Relaxed structures from a DFT study of randomly placed Al vacancies in CuAl (C2/m); 6.0 per 100 lattice sites, or 12% of the Al sites

They can include metastable forms, forms that only their symmetry keeps from distorting, and reference structures, such as a clean host or a free molecule. Many lattices were held, and may come from another functional. Learned potentials proposed many of the starting structures, and made any amorphous part.

A periodic cell (88 Al and 100 Cu atoms), relaxed in PBEsol with the lattice free:
188
Lattice="-1.7316 6.0627 10.8973 3.8672 12.2029 -5.4588 -14.0392 2.0272 -5.6033" pbc="T T T"
Al -10.095 10.208 -8.554
Al -10.118 14.161 -8.601
Al -8.171 12.216 -8.095
Cu -11.887 6.088 -6.924
Cu -11.87 10.138 -6.924
Cu -10.329 12.173 -6.932
Cu -5.904 12.192 -6.878
Cu -10.26 16.273 -6.857
Cu -10.252 8.123 -6.848
Cu -4.31 10.175 -6.731
Cu -4.266 14.129 -6.742
Al -12.637 4.039 -5.738
Al -9.515 14.204 -5.702
Al -9.521 6.093 -5.618
Al -9.508 10.159 -5.615
Al -6.651 10.177 -5.551
Cu -2.134 10.186 -5.57
Cu -8.079 12.199 -5.59
Al -6.613 14.213 -5.566
Al -12.582 8.12 -5.453
Cu -8.076 8.123 -5.523
Al -3.522 8.147 -5.538
Al -6.633 6.099 -5.388
Al -0.718 12.158 -5.368
Cu -11.847 6.004 -4.393
Cu -11.839 10.233 -4.403
Cu -11.855 14.201 -4.365
Cu -11.853 2.059 -4.321
Cu -10.203 4.056 -4.283
Cu -10.303 8.124 -4.28
Cu -5.857 8.195 -4.347
Cu -10.239 12.191 -4.325
Cu -5.859 12.191 -4.32
Cu -4.237 14.219 -4.279
Cu -10.221 16.255 -4.335
Cu -4.344 6.11 -4.173
Cu -4.255 10.171 -4.249
Cu 1.71 12.185 -4.163
Cu 0.174 10.17 -4.116
Al -7.984 12.133 -3.091
Al -7.947 16.276 -3.097
Al -7.88 4.304 -3.038
Al -7.863 8.019 -2.959
Al -2.017 10.111 -3.035
Al -1.902 14.298 -2.981
Al -9.851 2.011 -2.919
Al -2.02 6.066 -2.934
Al -3.906 12.191 -2.914
Al -9.997 14.205 -2.883
Al -10.128 6.184 -2.77
Al -10.132 10.065 -2.773
Al -4.037 16.231 -2.799
Al -12.109 4.079 -2.718
Al 1.894 6.078 -2.704
Al -12.084 12.149 -2.687
Al -6.139 2.044 -2.618
Al -4.272 4.174 -2.591
Al -4.232 8.046 -2.638
Al -6.051 10.2 -2.594
Al -6.036 14.179 -2.63
Al -0.07 8.186 -2.497
Al -0.094 12.149 -2.515
Cu -9.775 4.044 -1.453
Cu -3.807 2.043 -1.363
Cu -8.14 10.12 -1.394
Cu -9.77 12.172 -1.413
Cu -8.119 14.191 -1.418
Cu -3.793 14.192 -1.412
Cu -9.77 16.244 -1.447
Cu -8.138 18.234 -1.447
Cu -2.197 4.072 -1.275
Cu -8.168 6.117 -1.327
Cu -9.697 8.128 -1.327
Cu -2.173 8.091 -1.302
Cu -3.798 10.152 -1.34
Cu 2.173 12.195 -1.344
Cu -2.169 16.241 -1.298
Cu -3.747 6.112 -1.193
Cu -2.223 12.193 -1.24
Cu -11.93 4.048 -0.162
Al -7.353 4.061 -0.198
Al -13.349 6.138 -0.217
Cu -11.96 8.172 -0.228
Cu -11.925 12.136 -0.158
Al -7.366 12.143 -0.194
Cu -11.917 16.211 -0.162
Al -7.348 16.221 -0.2
Al -1.426 2.031 -0.074
Cu -5.972 6.164 -0.102
Cu -5.963 10.088 -0.082
Al -1.45 10.141 -0.095
Al 1.43 10.164 -0.15
Al -10.485 14.194 -0.099
Cu -5.932 14.166 -0.105
Al -1.414 14.228 -0.074
Cu -5.926 18.247 -0.084
Al -10.487 18.273 -0.096
Cu -5.945 2.04 -0.049
Cu 0.01 4.068 0.02
Al -10.521 6.112 -0.05
Cu 0.017 8.12 0.026
Al -10.477 10.135 -0.038
Cu 0.015 12.168 -0.035
Al 1.412 14.208 -0.037
Al -1.409 6.078 0.089
Al -4.464 8.141 0.134
Al -4.491 16.188 0.079
Al -4.503 4.11 0.227
Cu -3.742 13.992 1.038
Cu -9.731 4.043 1.12
Cu -8.123 10.159 1.134
Cu -9.711 16.229 1.134
Cu -8.113 18.268 1.111
Cu -3.743 1.969 1.155
Cu -8.122 6.028 1.153
Cu -14.16 8.138 1.185
Cu -9.711 8.116 1.18
Cu -3.735 10.277 1.162
Cu -9.742 12.181 1.153
Cu -8.076 14.193 1.153
Cu -3.604 6.123 1.335
Cu -2.12 8.126 1.308
Cu -2.064 12.177 1.295
Cu -2.2 16.249 1.253
Cu -2.176 4.057 1.357
Al -7.509 8.077 2.231
Al -11.919 8.209 2.265
Al -11.845 12.078 2.338
Al -5.729 5.857 2.418
Al -5.783 10.166 2.426
Al -5.704 14.348 2.439
Al 0.136 4.403 2.526
Al 0.121 12.205 2.507
Al 0.155 16.374 2.493
Al -5.627 18.082 2.548
Al -13.999 6.161 2.621
Al 0.208 7.876 2.598
Al -7.843 12.174 2.603
Al -7.81 16.235 2.581
Al -1.957 2.061 2.712
Al -1.864 10.121 2.696
Al -2.081 14.307 2.74
Al -9.911 6.179 2.817
Al -9.897 10.091 2.833
Al -3.971 12.181 2.841
Al -9.921 14.185 2.802
Al -2.074 18.186 2.774
Al 1.988 14.246 2.899
Al -3.914 7.987 2.968
Cu -7.626 6.093 3.993
Cu -13.57 8.094 4.025
Cu -12.075 10.14 3.992
Cu -7.64 10.141 4.03
Cu -7.648 14.174 4.025
Cu -1.716 4.089 4.078
Cu -1.698 8.1 4.115
Cu -1.694 12.197 4.142
Cu -6.06 8.145 4.161
Cu -6.028 12.165 4.15
Cu -0.078 14.195 4.151
Cu -1.635 16.228 4.208
Cu -0.083 18.259 4.195
Cu -0.188 6.154 4.309
Cu -0.06 10.043 4.261
Al -11.246 8.1 5.185
Al -8.41 8.093 5.25
Cu -9.8 10.139 5.332
Cu -3.856 4.055 5.415
Al -5.248 6.072 5.351
Cu -3.851 8.128 5.44
Al -5.256 10.157 5.445
Al 0.679 12.131 5.409
Cu -3.844 12.181 5.421
Al -2.426 6.105 5.528
Al -2.375 10.136 5.472
Al -2.418 14.241 5.525
Al 0.699 16.231 5.475
Cu -7.575 6.13 6.523
Cu -1.666 3.996 6.588
Cu -1.546 8.147 6.64
Cu -7.589 10.039 6.555
Cu -1.677 12.179 6.697
Cu -0.031 14.188 6.734
Cu -5.943 8.099 6.764
Cu -0.015 10.1 6.756
Al -3.627 7.907 7.938
Al -1.82 10.01 8.385
Cu -1.738 6.047 10.824

A periodic cell (88 Al and 100 Cu atoms), relaxed in PBEsol with the lattice free:
188
Lattice="9.7897 -6.088 -5.4149 -3.8689 -12.2071 5.4577 -10.142 -2.05 -11.0551" pbc="T T T"
Al -0.272 -8.08 -13.966
Al -2.291 -10.168 -13.809
Al -4.357 -8.145 -13.63
Al -2.465 -6.114 -13.571
Cu -6.496 -4.074 -12.428
Cu -2.044 -12.202 -12.282
Cu -0.434 -10.168 -12.278
Cu -2.043 -8.154 -12.295
Cu -0.474 -6.11 -12.192
Al -5.645 -6.091 -11.208
Al -8.729 -4.065 -11.185
Al 0.33 -12.21 -11.06
Al -5.622 -10.152 -11.135
Cu -4.176 -8.077 -11.055
Cu -4.235 -16.287 -11.014
Al -5.624 -14.212 -11.037
Cu -4.198 -12.187 -11.022
Al -2.787 -10.151 -10.966
Cu 1.749 -10.155 -10.966
Al 0.32 -8.127 -11.011
Cu -4.161 -4.122 -10.991
Al -2.811 -18.308 -10.949
Al -2.784 -14.24 -10.932
Cu 1.77 -6.11 -10.9
Al 3.182 -8.119 -10.709
Cu -7.983 -14.255 -9.758
Cu -6.358 -12.196 -9.762
Cu -7.966 -10.187 -9.75
Cu -6.332 -8.118 -9.797
Cu -1.971 -8.114 -9.815
Cu -7.964 -6.07 -9.803
Cu -6.332 -4.08 -9.799
Cu -6.382 -16.299 -9.713
Cu -2.046 -16.284 -9.683
Cu -0.411 -14.251 -9.7
Cu -2.017 -12.198 -9.701
Cu -0.409 -10.195 -9.726
Cu -0.388 -6.11 -9.584
Al -10.058 -6.127 -8.572
Al -4.127 -16.311 -8.456
Al -10.065 -10.184 -8.539
Al -3.986 -7.991 -8.497
Al 1.869 -14.299 -8.392
Al -4.086 -12.221 -8.443
Al -3.976 -4.174 -8.446
Al -6.131 -14.234 -8.258
Al -0.041 -12.188 -8.302
Al -6.068 -10.161 -8.31
Al -0.133 -8.176 -8.253
Al 1.962 -6.197 -8.316
Al -6.054 -6.094 -8.338
Al -6.089 -2.054 -8.27
Al -0.186 -16.297 -8.189
Al -8.154 -12.226 -8.075
Al -8.12 -8.148 -8.087
Al -8.143 -4.065 -8.122
Al -2.209 -18.326 -7.965
Al -8.198 -16.268 -8.048
Al -2.183 -14.227 -7.996
Al 3.647 -12.123 -8.019
Al -2.171 -10.148 -8.043
Cu -11.885 -14.229 -6.92
Cu -10.243 -12.209 -6.859
Cu -11.861 -10.177 -6.853
Cu 0.128 -10.185 -6.861
Cu -10.221 -8.157 -6.87
Cu -0.052 -6.092 -6.91
Cu -5.902 -16.27 -6.793
Cu -4.275 -14.228 -6.752
Cu -5.894 -12.212 -6.773
Cu -4.258 -10.199 -6.799
Cu -5.864 -8.15 -6.828
Cu 5.923 -8.061 -6.826
Cu -4.266 -6.091 -6.765
Cu -5.882 -4.061 -6.837
Cu 0.058 -18.323 -6.685
Cu 1.675 -16.316 -6.681
Cu 0.044 -14.277 -6.737
Cu 1.635 -12.277 -6.656
Cu 7.452 -6.119 -6.728
Cu -4.261 -2.021 -6.744
Cu 1.58 -8.015 -6.57
Cu 1.626 -4.172 -6.584
Al -9.496 -14.287 -5.67
Al -9.48 -10.197 -5.596
Al 2.381 -10.143 -5.588
Cu -8.046 -8.183 -5.552
Al -3.521 -8.142 -5.588
Al -3.499 -4.059 -5.553
Al -3.555 -16.298 -5.526
Al 2.43 -14.267 -5.462
Cu -8.061 -12.24 -5.525
Al -0.722 -12.24 -5.493
Cu 3.83 -12.165 -5.478
Cu -2.109 -10.194 -5.512
Al 5.266 -10.11 -5.457
Cu 3.817 -8.148 -5.523
Al -6.652 -6.119 -5.511
Cu -2.111 -6.098 -5.504
Al -6.626 -14.257 -5.429
Cu -2.125 -14.268 -5.446
Al -3.545 -12.211 -5.385
Al -6.595 -10.214 -5.442
Al -0.712 -8.174 -5.406
Al -0.674 -4.008 -5.357
Al -0.695 -16.288 -5.342
Al 2.545 -6.099 -5.29
Cu 0.128 -6.107 -4.476
Cu -5.842 -16.338 -4.314
Cu -11.829 -14.264 -4.316
Cu -10.23 -12.232 -4.287
Cu 0.081 -10.247 -4.321
Cu -5.875 -8.143 -4.253
Cu 6.001 -8.032 -4.299
Cu -5.845 -4.139 -4.33
Cu -4.26 -14.233 -4.187
Cu 0.044 -14.229 -4.193
Cu -5.8 -12.238 -4.153
Cu 6.012 -12.168 -4.224
Cu -4.261 -10.17 -4.206
Cu 7.633 -10.155 -4.216
Cu -4.261 -6.118 -4.215
Cu 7.649 -6.075 -4.181
Cu 0.181 -18.268 -4.079
Cu 1.674 -16.282 -4.102
Cu 1.677 -12.209 -4.141
Cu 1.567 -8.131 -4.059
Cu -4.334 -2.06 -4.132
Cu 1.585 -4.04 -4.043
Al -7.933 -12.231 -2.97
Al -1.956 -10.179 -2.98
Al 3.875 -8.081 -3.028
Al -1.819 -6.126 -2.973
Al 3.865 -4.034 -3.018
Al -2.013 -2.024 -2.998
Al 3.942 -12.167 -2.938
Al -3.972 -16.24 -2.783
Al 1.981 -14.286 -2.751
Al -3.986 -8.132 -2.793
Al -4.06 -4.042 -2.761
Al 7.813 -12.196 -2.688
Al 1.759 -10.133 -2.675
Al -0.16 -16.226 -2.476
Al 5.728 -14.337 -2.543
Al -5.994 -14.211 -2.511
Al -0.225 -12.366 -2.542
Al -5.997 -10.27 -2.521
Al 5.829 -10.106 -2.541
Al 1.423 -6.086 -2.539
Cu 2.151 -16.296 -1.36
Cu -3.722 -14.233 -1.403
Cu -3.777 -10.153 -1.357
Cu -3.771 -6.092 -1.366
Cu -2.112 -4.092 -1.37
Cu -2.288 -12.166 -1.28
Cu 2.114 -12.194 -1.289
Cu 3.761 -10.165 -1.297
Cu -2.14 -8.137 -1.302
Cu 2.173 -8.124 -1.272
Cu 3.707 -6.102 -1.335
Cu 2.144 -4.065 -1.327
Cu 3.74 -14.141 -1.19
Al -4.535 -12.206 -0.155
Al -1.461 -2.024 -0.165
Al 4.423 -16.279 -0.14
Al -1.418 -10.168 -0.086
Al -1.384 -6.104 -0.12
Cu 0.004 -4.051 -0.073
Cu -0.027 -16.239 -0.008
Al 1.415 -14.271 0.035
Cu -5.957 -14.23 -0.024
Al -1.503 -14.237 -0.026
Cu -0.03 -12.236 -0.015
Cu -5.952 -10.192 0.007
Al -4.551 -8.136 -0.021
Cu 0.018 -8.135 -0.042
Al 1.414 -10.171 0.064
Al 1.446 -6.087 0.117
Al -7.366 -12.237 0.161
Cu 2.149 -16.352 1.191
Cu -3.729 -14.144 1.239
Cu -3.791 -10.173 1.183
Cu -2.171 -8.117 1.237
Cu -2.188 -12.19 1.308
Al 0.029 -12.268 2.485
Al -1.978 -10.15 2.716
Al -4.085 -12.131 2.887
Cu -3.879 -12.189 5.424

A periodic cell (88 Al and 100 Cu atoms), relaxed in PBEsol with the lattice free:
188
Lattice="8.054 8.0883 5.5233 7.7045 0.029 -10.8959 -8.0788 12.2053 -5.5936" pbc="T T T"
Cu -0.381 12.236 -16.469
Al -0.14 12.394 -13.946
Al 3.666 8.124 -13.692
Al 1.603 10.205 -13.544
Cu 3.898 10.199 -12.284
Cu -2.063 12.22 -12.333
Cu 5.473 16.257 -12.266
Cu 5.523 4.096 -12.194
Cu 3.893 6.12 -12.22
Cu 5.527 8.138 -12.211
Cu -0.446 10.207 -12.246
Cu 5.513 12.215 -12.236
Cu 3.934 14.224 -12.202
Al 0.304 8.139 -11.073
Cu 1.729 14.245 -11.052
Al 6.283 6.126 -10.992
Cu 1.737 10.184 -10.978
Al 6.277 10.177 -11.025
Cu -4.232 12.216 -10.987
Al 0.318 12.242 -11.008
Al 6.236 18.293 -11.036
Al 6.275 2.063 -10.939
Al 3.126 8.13 -10.901
Al 3.167 12.229 -10.919
Cu 7.679 12.207 -10.933
Al 6.243 14.231 -10.881
Al 3.158 16.242 -10.883
Cu 7.662 16.261 -10.945
Cu -2.041 12.169 -9.819
Cu 3.897 6.151 -9.657
Cu -0.416 10.186 -9.683
Cu 3.939 10.169 -9.707
Cu 5.52 12.202 -9.664
Cu -0.532 14.259 -9.676
Cu 5.504 16.256 -9.676
Cu 3.896 18.304 -9.688
Cu 5.532 4.096 -9.613
Cu 5.535 8.17 -9.626
Cu 3.978 14.22 -9.613
Al 1.782 14.223 -8.517
Al 7.907 3.898 -8.365
Al 7.805 8.178 -8.358
Al 1.87 10.242 -8.418
Al -4.045 12.341 -8.418
Al 7.736 16.087 -8.428
Al -0.027 8.097 -8.278
Al 5.826 18.27 -8.274
Al 5.776 6.128 -8.191
Al 5.874 10.228 -8.227
Al -0.356 12.289 -8.182
Al 5.727 2.069 -8.11
Al 11.569 4.002 -8.067
Al 11.678 8.15 -8.134
Al -2.286 10.168 -8.063
Al 3.644 4.215 -7.979
Al 9.657 6.089 -7.969
Al 3.64 8.094 -7.974
Al 3.775 12.277 -7.984
Al 3.764 16.196 -8.004
Al 9.614 10.301 -7.936
Al 9.633 14.097 -7.923
Cu 0.11 5.99 -6.994
Cu -5.987 12.227 -6.962
Cu -0.07 10.19 -6.895
Cu 6.012 4.097 -6.76
Cu 1.63 12.101 -6.767
Cu 6.014 12.206 -6.823
Cu 0.062 14.234 -6.764
Cu 1.63 16.25 -6.821
Cu 5.992 16.246 -6.78
Cu 1.588 4.024 -6.695
Cu 7.607 6.113 -6.669
Cu 11.938 6.085 -6.675
Cu 13.559 8.131 -6.667
Cu 5.979 8.156 -6.72
Cu 11.938 10.175 -6.667
Cu -4.32 10.26 -6.736
Cu -4.423 14.066 -6.684
Cu 7.526 14.196 -6.708
Cu 7.608 2.043 -6.64
Cu 1.652 8.44 -6.574
Cu 7.609 10.22 -6.583
Al 2.344 6.157 -5.677
Al -3.532 8.148 -5.59
Cu -2.168 14.183 -5.603
Al 2.417 14.172 -5.6
Cu 3.836 4.107 -5.465
Cu -2.099 6.119 -5.543
Cu 3.819 8.205 -5.453
Cu -2.125 10.152 -5.519
Cu 3.83 12.142 -5.506
Al -0.706 12.198 -5.464
Al 5.287 14.187 -5.536
Al -0.754 16.236 -5.467
Cu 3.83 16.198 -5.509
Al 2.402 18.259 -5.549
Al 5.233 18.254 -5.486
Al 2.412 2.04 -5.389
Al 8.399 4.055 -5.435
Al 5.203 6.141 -5.405
Cu 9.802 6.111 -5.405
Al -0.624 8.059 -5.445
Al 11.203 8.14 -5.354
Al 8.374 8.169 -5.424
Al 5.336 10.212 -5.388
Cu 9.777 10.241 -5.361
Al 5.243 2.067 -5.27
Al 11.231 12.21 -5.343
Cu 9.733 14.145 -5.349
Cu 0.09 5.829 -4.476
Cu 0.142 10.165 -4.406
Cu -5.825 12.158 -4.446
Cu 6.044 4.148 -4.266
Cu 1.679 12.189 -4.262
Cu 1.669 16.221 -4.254
Cu 6.026 8.149 -4.164
Cu -4.26 10.143 -4.244
Cu 6.185 12.215 -4.206
Cu -4.371 14.24 -4.238
Cu 0.026 14.224 -4.24
Cu 7.553 14.302 -4.22
Cu 6.014 16.271 -4.187
Cu 0.038 18.259 -4.24
Cu 1.759 4.02 -4.145
Cu 7.651 6.11 -4.115
Cu 1.607 8.085 -4.125
Cu 13.611 8.121 -4.079
Cu 11.988 10.138 -4.122
Cu 7.676 10.192 -4.073
Al 8.827 12.409 -3.592
Al -2.086 14.243 -3.066
Al -1.891 6.165 -3.02
Al 3.935 8.146 -2.952
Al -1.916 10.003 -3.036
Al 3.956 12.177 -3.047
Al 3.928 16.198 -2.973
Al 9.885 6.014 -2.868
Al 1.939 10.131 -2.876
Al -4.005 12.222 -2.931
Al 1.906 6.062 -2.828
Al 9.934 10.061 -2.798
Al 1.887 14.187 -2.768
Al 1.955 18.264 -2.796
Al -0.074 3.99 -2.566
Al 7.712 4.012 -2.599
Al 7.823 8.137 -2.62
Al -0.117 12.148 -2.605
Al -0.139 16.249 -2.581
Al 5.747 6.043 -2.538
Al 5.885 14.154 -2.514
Al 11.811 8.049 -2.417
Al 5.914 10.306 -2.438
Cu 2.217 4.025 -1.414
Cu 2.119 8.122 -1.338
Cu 3.761 10.164 -1.302
Cu 2.153 12.17 -1.316
Cu 3.764 14.195 -1.311
Cu 2.125 16.216 -1.3
Cu 3.711 6.1 -1.235
Cu 8.095 6.1 -1.2
Cu 9.735 8.086 -1.168
Cu 8.098 10.17 -1.181
Al 4.489 3.991 -0.13
Al 1.396 6.088 -0.058
Al 4.58 12.177 -0.092
Cu 0.002 4.041 -0.022
Cu 5.927 6.071 0.011
Cu -0.017 8.125 -0.048
Al 4.519 8.129 -0.04
Al 1.402 10.15 0.002
Cu 5.961 10.156 0.046
Al 1.385 14.187 0.049
Al 1.403 18.256 -0.034
Al 1.426 2.028 0.058
Al 7.381 8.139 0.159
Cu 2.195 4.12 1.157
Cu 2.152 8.098 1.241
Cu 3.79 6.074 1.292
Cu 3.768 10.149 1.279
Cu 2.131 12.161 1.251
Cu 3.767 14.185 1.254
Cu 2.138 16.227 1.27
Cu 9.755 8.1 1.41
Cu 8.216 10.17 1.355
Al 6.054 10.133 2.532
Al 6.019 6.053 2.553
Al 4.025 12.18 2.72
Al 7.951 8.145 3.01
